Relaxed crystal structures

Ti2NbTl (P4/mmm), relaxed in r2SCAN:
{"group": "P4/mmm", "cell": {"a": 3.385, "c": 6.466}, "sites": [["Ti", "2g", 0, 0, 0.2256], ["Nb", "1c", 0.5, 0.5, 0], ["Tl", "1d", 0.5, 0.5, 0.5]]}

Ti2NbTl (Cmcm), relaxed in r2SCAN:
{"group": "Cmcm", "cell": {"a": 6.304, "b": 9.735, "c": 4.762}, "sites": [["Tl", "4c", 0, 0.1538, 0.25], ["Nb", "4c", 0, 0.6297, 0.25], ["Ti", "8g", 0.2539, 0.8982, 0.25]]}

Ti2In2N (R-3m), relaxed in PBEsol:
{"group": "R-3m", "cell": {"a": 3.125, "c": 28.637}, "sites": [["Ti", "6c", 0, 0, 0.2968], ["In", "6c", 0, 0, 0.4513], ["N", "3a", 0, 0, 0]]}

Ti2Ni3Rh3 (Pmmm), relaxed in r2SCAN:
{"group": "Pmmm", "cell": {"a": 3.736, "b": 3.808, "c": 7.198}, "sites": [["Ti", "2q", 0, 0, 0.2489], ["Ni", "1e", 0, 0.5, 0], ["Ni", "2t", 0.5, 0.5, 0.2444], ["Rh", "1b", 0.5, 0, 0], ["Rh", "1d", 0.5, 0, 0.5], ["Rh", "1g", 0, 0.5, 0.5]]}
